Relaxed surfaces of Sb3NaC6 (P-3m1)

Miller indices refer to the conventional cell with roughly a = 4.3 Å, c = 21.7 Å. A slab's termination, or an adsorbate's site, needn't be the most stable one. Unless it was free, the lattice is the bulk crystal's, which may come from another functional.

A (0001) slab (12 C, 2 Na and 6 Sb atoms), relaxed in RPBE:
20
Lattice="4.275 0 0 -2.1375 3.7023 0 0 0 33.1561" pbc="T T F"
C 1.425 0 6.944
C 2.85 0 6.944
C -0.713 1.234 6.944
C 0.713 1.234 6.944
C -1.425 2.468 6.944
C 1.425 2.468 6.944
Na 2.138 1.234 9.625
Sb 0 2.468 11.772
Sb 0 0 13.432
Sb 2.138 1.234 15.745
Sb 0 2.468 17.411
Sb 0 0 19.724
Sb 2.138 1.234 21.384
Na 0 2.468 23.531
C 1.425 0 26.212
C 2.85 0 26.212
C -0.712 1.234 26.212
C 0.712 1.234 26.212
C -1.425 2.468 26.212
C 1.425 2.468 26.212

A (0001) slab with OH added as an adsorbate (36 C, 1 H, 6 Na, 1 O and 18 Sb atoms), relaxed in RPBE with the first 30 atoms held:
62
Lattice="0 7.4046 0 -6.4126 3.7023 0 0 0 33.1561" pbc="T T F"
C -0.713 1.234 5.694
C -2.85 2.468 5.694
C -1.425 2.468 5.694
C -4.987 3.702 5.694
C -3.563 3.702 5.694
C -0.712 3.702 5.694
C -5.7 4.936 5.694
C -2.85 4.936 5.694
C -1.425 4.936 5.694
C -4.987 6.17 5.694
C -3.563 6.17 5.694
C -0.712 6.17 5.694
C -5.7 7.405 5.694
C -2.85 7.405 5.694
C -1.425 7.405 5.694
C -4.988 8.639 5.694
C -3.562 8.639 5.694
C -5.7 9.873 5.694
Na -2.138 1.234 8.375
Na -4.275 4.936 8.375
Na 0 4.936 8.375
Sb -4.275 2.468 10.522
Sb 0 2.468 10.522
Sb -2.138 6.171 10.522
Sb 0 0 12.182
Sb -2.138 3.702 12.182
Sb -4.275 7.405 12.182
Sb -2.138 1.234 14.495
Sb -4.275 4.936 14.495
Sb 0 4.936 14.495
Sb -0.001 2.467 16.152
Sb -2.138 6.169 16.154
Sb -4.276 9.872 16.154
Sb -2.149 3.679 18.58
Sb -4.279 7.384 18.568
Sb -6.411 11.102 18.563
Sb -4.278 4.924 20.229
Sb -0.003 4.932 20.204
Sb -2.143 8.605 20.224
Na -0.048 2.5 22.413
Na -4.273 9.818 22.432
Na -2.119 6.087 22.491
C -0.724 1.148 24.914
C -4.999 3.615 24.917
C -5.712 4.851 24.907
C -5 6.084 24.914
C -2.864 2.381 24.997
C -1.433 2.386 24.975
C -3.572 3.621 24.976
C -0.716 3.602 25.044
C -2.873 4.85 25.042
C -3.571 6.079 24.973
C -0.718 6.094 25.043
C -5.718 7.318 24.975
C -2.863 7.32 24.997
C -1.433 7.313 24.974
C -4.998 8.554 24.996
C -3.575 8.554 24.994
C -5.717 9.787 24.975
C -1.435 4.848 25.474
O -1.387 4.764 26.978
H -1.838 5.555 27.321

A (0001) slab with O2H added as an adsorbate (36 C, 1 H, 6 Na, 2 O and 18 Sb atoms), relaxed in RPBE with the first 30 atoms held:
63
Lattice="0 7.4046 0 -6.4126 3.7023 0 0 0 33.1561" pbc="T T F"
C -0.713 1.234 5.694
C -2.85 2.468 5.694
C -1.425 2.468 5.694
C -4.987 3.702 5.694
C -3.563 3.702 5.694
C -0.712 3.702 5.694
C -5.7 4.936 5.694
C -2.85 4.936 5.694
C -1.425 4.936 5.694
C -4.987 6.17 5.694
C -3.563 6.17 5.694
C -0.712 6.17 5.694
C -5.7 7.405 5.694
C -2.85 7.405 5.694
C -1.425 7.405 5.694
C -4.988 8.639 5.694
C -3.562 8.639 5.694
C -5.7 9.873 5.694
Na -2.138 1.234 8.375
Na -4.275 4.936 8.375
Na 0 4.936 8.375
Sb -4.275 2.468 10.522
Sb 0 2.468 10.522
Sb -2.138 6.171 10.522
Sb 0 0 12.182
Sb -2.138 3.702 12.182
Sb -4.275 7.405 12.182
Sb -2.138 1.234 14.495
Sb -4.275 4.936 14.495
Sb 0 4.936 14.495
Sb -4.275 2.47 16.153
Sb 0 2.47 16.151
Sb -2.137 6.171 16.155
Sb -6.398 3.74 18.563
Sb -2.138 3.721 18.576
Sb -4.268 7.426 18.565
Sb -2.131 1.244 20.221
Sb -4.265 4.967 20.228
Sb -6.408 8.677 20.2
Na -4.257 2.491 22.426
Na -0.023 2.578 22.41
Na -2.089 6.184 22.49
C -0.67 1.348 24.922
C -4.945 3.816 24.912
C -5.658 5.051 24.909
C -4.946 6.286 24.909
C -2.809 2.582 24.989
C -1.379 2.587 24.978
C -3.519 3.82 24.965
C -0.663 3.805 25.045
C -2.823 5.051 25.026
C -3.518 6.282 24.968
C -0.665 6.295 25.049
C -5.664 7.519 24.965
C -2.809 7.521 24.994
C -1.381 7.514 24.983
C -4.943 8.753 24.973
C -3.522 8.754 24.98
C -5.664 9.987 24.97
C -1.387 5.049 25.431
O -1.595 5.024 26.982
O -0.305 4.962 27.699
H -0.264 5.87 28.056

A (0001) slab (36 C, 6 Na and 18 Sb atoms), relaxed in RPBE with the first 30 atoms held:
60
Lattice="0 7.4046 0 -6.4126 3.7023 0 0 0 33.1561" pbc="T T F"
C -0.713 1.234 5.694
C -2.85 2.468 5.694
C -1.425 2.468 5.694
C -4.987 3.702 5.694
C -3.563 3.702 5.694
C -0.712 3.702 5.694
C -5.7 4.936 5.694
C -2.85 4.936 5.694
C -1.425 4.936 5.694
C -4.987 6.17 5.694
C -3.563 6.17 5.694
C -0.712 6.17 5.694
C -5.7 7.405 5.694
C -2.85 7.405 5.694
C -1.425 7.405 5.694
C -4.988 8.639 5.694
C -3.562 8.639 5.694
C -5.7 9.873 5.694
Na -2.138 1.234 8.375
Na -4.275 4.936 8.375
Na 0 4.936 8.375
Sb -4.275 2.468 10.522
Sb 0 2.468 10.522
Sb -2.138 6.171 10.522
Sb 0 0 12.182
Sb -2.138 3.702 12.182
Sb -4.275 7.405 12.182
Sb -2.138 1.234 14.495
Sb -4.275 4.936 14.495
Sb 0 4.936 14.495
Sb -4.276 2.469 16.16
Sb -0.001 2.468 16.16
Sb -2.138 6.171 16.159
Sb -2.149 3.698 18.543
Sb -4.286 7.401 18.545
Sb -0.011 7.402 18.542
Sb -4.287 4.934 20.208
Sb -0.011 4.933 20.205
Sb -2.149 8.636 20.207
Na -0.02 2.464 22.335
Na -2.155 6.164 22.334
Na -4.295 9.866 22.334
C -0.934 1.118 25.067
C -3.072 2.352 25.067
C -1.646 2.352 25.067
C -5.21 3.586 25.066
C -3.784 3.586 25.067
C -0.934 3.586 25.066
C -5.922 4.82 25.066
C -3.072 4.821 25.067
C -1.647 4.82 25.067
C -5.209 6.054 25.067
C -3.784 6.054 25.067
C -0.934 6.054 25.067
C -5.922 7.289 25.067
C -3.072 7.288 25.067
C -1.647 7.288 25.067
C -5.209 8.523 25.067
C -3.785 8.522 25.067
C -5.921 9.756 25.067
